Relaxed point defects in Sr3Pd4H12 (Im-3m)

Each is one defect in a periodic cell, named by the atoms that it adds and removes. Nearby atoms may have rearranged, and its site needn't be the most stable one. Unless it was free, the lattice is the bulk crystal's, which may come from another functional.

One Sr vacancy (H48Pd16Sr11), relaxed in r2SCAN:
75
Lattice="7.4821 7.4821 0 0 -7.4821 7.4821 7.4821 0 -7.4821" pbc="T T T"
H 9.364 1.898 -7.451
H 9.364 0.031 -5.584
H 7.482 1.923 -5.56
Pd 9.36 1.899 -5.583
H 9.367 3.741 -5.594
H 11.233 5.617 -5.617
Pd 13.111 5.62 -5.62
H 5.656 -1.828 -3.741
H 9.308 -1.828 -3.741
Sr 3.741 0 -3.741
Sr 7.482 0.106 -3.741
H 9.367 1.888 -3.741
H 9.367 5.594 -3.741
H 3.751 -1.865 -1.865
Pd 5.629 -1.862 -1.862
H 7.482 -1.871 -1.871
Pd 9.335 -1.862 -1.862
H 11.213 -1.865 -1.865
H 5.6 0.031 -1.898
H 9.364 0.031 -1.898
H 3.731 1.865 -1.865
Pd 5.605 1.899 -1.899
H 7.482 1.923 -1.923
Pd 9.36 1.899 -1.899
H 11.233 1.865 -1.865
Pd 13.111 1.862 -1.862
H 9.367 3.741 -1.888
H 7.482 5.56 -1.923
Pd 9.36 5.583 -1.899
H 9.364 7.451 -1.898
H 5.656 -3.741 -1.828
H 9.308 -3.741 -1.828
Sr 7.482 3.741 -0.106
H 5.6 -5.584 0.031
Sr 3.741 -3.741 0
H 5.6 -1.898 0.031
H 9.364 -1.898 0.031
Sr 3.741 0 0
Sr 11.223 0 0
H 5.6 1.898 -0.031
H 9.364 1.898 -0.031
Sr 3.741 3.741 0
H 9.364 5.584 -0.031
Sr 7.482 -3.741 0.106
H 5.656 3.741 1.828
H 9.308 3.741 1.828
H 5.6 -7.451 1.898
Pd 5.605 -5.583 1.899
H 5.597 -3.741 1.888
H 0 -1.871 1.871
Pd 1.853 -1.862 1.862
H 3.731 -1.865 1.865
Pd 5.605 -1.899 1.899
H 7.482 -1.923 1.923
Pd 9.36 -1.899 1.899
H 5.6 -0.031 1.898
H 9.364 -0.031 1.898
H 3.751 1.865 1.865
Pd 5.629 1.862 1.862
H 7.482 1.871 1.871
Pd 9.335 1.862 1.862
H 11.213 1.865 1.865
H 5.597 -5.594 3.741
Sr 0 -3.741 3.741
H 5.597 -1.888 3.741
Sr 7.482 -0.106 3.741
Sr 3.741 0 3.741
H 5.656 1.828 3.741
H 9.308 1.828 3.741
H 0 -5.611 5.611
Pd 1.853 -5.62 5.62
H 5.597 -3.741 5.594
Pd 5.605 -1.899 5.583
H 5.6 -0.031 5.584
H 5.6 -1.898 7.451

One Pd vacancy (H48Pd15Sr12), relaxed in r2SCAN:
75
Lattice="7.4821 7.4821 0 0 -7.4821 7.4821 7.4821 0 -7.4821" pbc="T T T"
Sr 11.194 3.712 -7.418
Pd 13.094 5.612 -5.612
Sr 7.511 0.029 -3.805
Sr 11.194 0.064 -3.77
Sr 7.546 3.712 -3.77
H 9.34 -1.883 -3.701
H 5.642 -1.84 -3.728
H 5.599 1.858 -3.701
Sr 14.949 3.746 -3.736
Sr 11.228 7.467 -3.736
H 9.292 1.81 -3.541
H 9.34 -3.701 -1.883
Pd 5.627 -1.855 -1.855
H 7.489 -1.877 -1.877
Pd 9.353 -1.871 -1.871
H 11.216 -1.864 -1.864
H 5.605 0.007 -1.877
H 9.365 -0.04 -1.858
H 3.781 1.858 -1.883
Pd 5.612 1.871 -1.871
H 7.442 1.883 -1.858
Pd 13.094 1.871 -1.871
H 5.618 3.734 -1.864
Pd 9.353 5.612 -1.871
H 5.642 -3.728 -1.84
H 3.754 -1.84 -1.84
Pd 9.342 1.86 -1.837
H 11.241 1.856 -1.836
H 9.338 3.759 -1.836
H 9.364 1.881 -0.07
Sr 7.511 -3.805 0.029
H 5.605 -1.877 0.007
H 9.365 -1.858 -0.04
Sr 3.677 0.029 0.029
Sr 11.238 -0.005 -0.005
H 5.624 1.883 -0.04
H 13.059 1.885 -0.018
Sr 11.228 3.746 -0.015
Sr 7.477 3.756 -0.005
H 9.367 5.577 -0.018
H 9.292 -3.541 1.81
H 3.941 1.81 1.81
H 3.811 -5.622 1.86
Pd 5.578 -5.601 1.881
H 7.282 -5.551 1.931
H 1.86 -3.672 1.86
H 5.599 -3.701 1.858
Pd 1.881 -1.904 1.881
H 3.781 -1.883 1.858
Pd 5.612 -1.871 1.871
H 7.442 -1.858 1.883
Pd 9.342 -1.837 1.86
H 11.241 -1.836 1.856
H 1.931 -0.2 1.931
H 9.364 -0.07 1.881
H 5.624 -0.04 1.883
H 13.059 -0.018 1.885
Pd 5.645 1.86 1.86
H 7.413 1.881 1.881
Pd 9.353 1.871 1.871
H 5.646 3.759 1.856
H 7.464 5.577 1.885
H 5.618 -1.864 3.734
H 1.86 -5.622 3.811
H 9.338 -1.836 3.759
Sr 7.477 -0.005 3.756
H 5.646 1.856 3.759
Pd 1.881 -5.601 5.578
Pd 5.596 -1.886 5.596
H 7.469 -1.901 5.581
H 5.581 -0.013 5.581
H 9.367 -0.018 5.577
H 7.464 1.885 5.577
H 1.931 -5.551 7.282
H 5.581 -1.901 7.469

One H vacancy (H47Pd16Sr12), relaxed in r2SCAN:
75
Lattice="7.4821 7.4821 0 0 -7.4821 7.4821 7.4821 0 -7.4821" pbc="T T T"
Sr 11.225 3.74 -7.473
H 9.377 1.879 -7.439
H 7.482 -1.877 -5.597
H 9.377 0.043 -5.603
Pd 9.413 1.876 -5.606
H 9.319 3.695 -5.622
Pd 13.096 5.619 -5.613
Sr 7.482 0.011 -3.755
H 9.319 1.86 -3.787
Sr 7.482 -3.734 -3.734
H 5.63 -1.846 -3.747
H 9.334 -1.846 -3.747
Sr 11.225 0.009 -3.742
Sr 7.482 3.744 -3.738
H 7.482 -5.597 -1.877
H 3.744 -1.854 -1.854
Pd 5.615 -1.869 -1.869
H 7.482 -1.885 -1.885
Pd 9.35 -1.869 -1.869
H 11.22 -1.854 -1.854
H 1.891 0.004 -1.882
H 5.598 0.009 -1.891
H 9.366 0.009 -1.891
H 13.073 0.004 -1.882
Pd 5.614 1.875 -1.87
H 7.482 1.894 -1.886
Pd 9.35 1.875 -1.87
Pd 13.096 1.869 -1.863
H 5.624 3.737 -1.854
H 9.34 3.737 -1.854
H 7.482 5.589 -1.893
Pd 9.359 5.612 -1.87
H 5.63 -3.747 -1.846
H 9.334 -3.747 -1.846
H 3.74 1.856 -1.849
H 11.224 1.856 -1.849
H 5.588 -5.603 0.043
Sr 7.482 -3.755 0.011
Sr 3.739 -3.742 0.009
H 1.891 -1.882 0.004
H 5.598 -1.891 0.009
H 9.366 -1.891 0.009
H 13.073 -1.882 0.004
Sr 3.752 -0.002 -0.002
Sr 11.213 -0.002 -0.002
H 5.611 1.883 0.002
H 9.353 1.883 0.002
Sr 7.482 3.757 -0.007
H 3.853 1.847 1.847
H 11.111 1.847 1.847
H 5.588 -7.439 1.879
Pd 5.551 -5.606 1.876
H 5.645 -3.787 1.86
Pd 1.868 -1.863 1.869
Pd 5.614 -1.87 1.875
H 7.482 -1.886 1.894
Pd 9.35 -1.87 1.875
H 3.74 -1.849 1.856
H 11.224 -1.849 1.856
H 5.611 0.002 1.883
H 9.353 0.002 1.883
Pd 5.635 1.864 1.864
H 7.482 1.877 1.877
Pd 9.329 1.864 1.864
H 5.639 3.735 1.852
H 9.325 3.735 1.852
Sr 3.739 -7.473 3.74
H 5.645 -5.622 3.695
H 5.624 -1.854 3.737
H 9.34 -1.854 3.737
H 5.639 1.852 3.735
H 9.325 1.852 3.735
Sr 7.482 -0.007 3.757
Pd 1.868 -5.613 5.619
Pd 5.605 -1.87 5.612
